Relaxed crystal structures

TlCr3Se5 (C2/m), relaxed in r2SCAN:
{"group": "C2/m", "cell": {"a": 20.372, "b": 3.684, "c": 12.743, "beta": 122.54}, "sites": [["Tl", "4i", 0.2376, 0, 0.3179], ["Cr", "2a", 0, 0, 0], ["Cr", "2c", 0, 0, 0.5], ["Cr", "4i", 0.3362, 0, 0.1117], ["Cr", "4i", 0.4827, 0, 0.726], ["Se", "4i", 0.0751, 0, 0.8919], ["Se", "4i", 0.0939, 0, 0.4224], ["Se", "4i", 0.2451, 0, 0.8812], ["Se", "4i", 0.4174, 0, 0.8462], ["Se", "4i", 0.4237, 0, 0.3487]]}

BaCrSe2 (Pmmn), relaxed in r2SCAN:
{"group": "Pmmn", "origin": 2, "cell": {"a": 4.528, "b": 5.017, "c": 9.735}, "sites": [["Ba", "2a", 0.25, 0.25, 0.6846], ["Cr", "2a", 0.25, 0.25, 0.0913], ["Se", "2a", 0.25, 0.25, 0.352], ["Se", "2b", 0.25, 0.75, 0.0411]]}

Tl2Mn3Se4 (Ibam), relaxed in r2SCAN:
{"group": "Ibam", "cell": {"a": 5.931, "b": 11.555, "c": 13.874}, "sites": [["Tl", "8j", 0.2391, 0.3723, 0], ["Mn", "4a", 0, 0, 0.25], ["Mn", "8g", 0, 0.2621, 0.25], ["Se", "16k", 0.2287, 0.1316, 0.1423]]}

KCrSe (P4/nmm), relaxed in r2SCAN:
{"group": "P4/nmm", "origin": 2, "cell": {"a": 4.369, "c": 7.776}, "sites": [["K", "2c", 0.25, 0.25, 0.6532], ["Cr", "2a", 0.75, 0.25, 0], ["Se", "2c", 0.25, 0.25, 0.1965]]}

TlCo2Se2 (I4/mmm), relaxed in r2SCAN:
{"group": "I4/mmm", "cell": {"a": 3.757, "c": 14.787}, "sites": [["Tl", "2a", 0, 0, 0], ["Co", "4d", 0, 0.5, 0.25], ["Se", "4e", 0, 0, 0.356]]}

Tl2Co3Se4 (Ibam), relaxed in r2SCAN:
{"group": "Ibam", "cell": {"a": 5.632, "b": 11.293, "c": 13.69}, "sites": [["Tl", "8j", 0.239, 0.3735, 0], ["Co", "4a", 0, 0, 0.25], ["Co", "8g", 0, 0.2626, 0.25], ["Se", "16k", 0.2296, 0.1292, 0.1479]]}

Tl2Mn3Se4 (Ibam), relaxed in r2SCAN:
{"group": "Ibam", "cell": {"a": 11.736, "b": 13.833, "c": 5.965}, "sites": [["Tl", "8j", 0.3791, 0.228, 0], ["Mn", "4a", 0, 0, 0.25], ["Mn", "8f", 0.2581, 0, 0.25], ["Se", "8j", 0.122, 0.1024, 0], ["Se", "8j", 0.3511, 0.8824, 0]]}

Tl2Mn5Se6 (F222), relaxed in r2SCAN:
{"group": "F222", "cell": {"a": 5.866, "b": 17.514, "c": 13.866}, "sites": [["Tl", "8i", 0.25, 0.5863, 0.25], ["Mn", "4b", 0, 0, 0.5], ["Mn", "8f", 0, 0.1604, 0], ["Mn", "8f", 0, 0.3333, 0], ["Se", "16k", 0.2636, 0.0861, 0.107], ["Se", "8h", 0.25, 0.25, 0.897]]}

Tl2Mn3Se4 (C2/m), relaxed in r2SCAN:
{"group": "C2/m", "cell": {"a": 11.338, "b": 11.798, "c": 7.618, "beta": 112.32}, "sites": [["Tl", "2c", 0, 0, 0.5], ["Tl", "2d", 0, 0.5, 0.5], ["Tl", "4f", 0.25, 0.25, 0.5], ["Mn", "4g", 0, 0.3669, 0], ["Mn", "8j", 0.2369, 0.1254, 0.034], ["Se", "4i", 0.1834, 0, 0.2487], ["Se", "4i", 0.6839, 0, 0.1818], ["Se", "8j", 0.0752, 0.251, 0.7875]]}

Tl2Mn3Se4 (P42/mcm), relaxed in r2SCAN:
{"group": "P4_2/mcm", "cell": {"a": 5.855, "c": 13.798}, "sites": [["Tl", "4j", 0.2629, 0.2629, 0.5], ["Mn", "2d", 0.5, 0.5, 0.25], ["Mn", "4e", 0, 0.5, 0.25], ["Se", "8o", 0.2574, 0.2574, 0.1439]]}

TlMnSe2 (C2/m), relaxed in r2SCAN:
{"group": "C2/m", "cell": {"a": 11.414, "b": 6.122, "c": 6.857, "beta": 109.53}, "sites": [["Tl", "4i", 0.6685, 0, 0.6375], ["Mn", "4g", 0, 0.2521, 0], ["Se", "4i", 0.0528, 0, 0.2847], ["Se", "4i", 0.6704, 0, 0.1489]]}
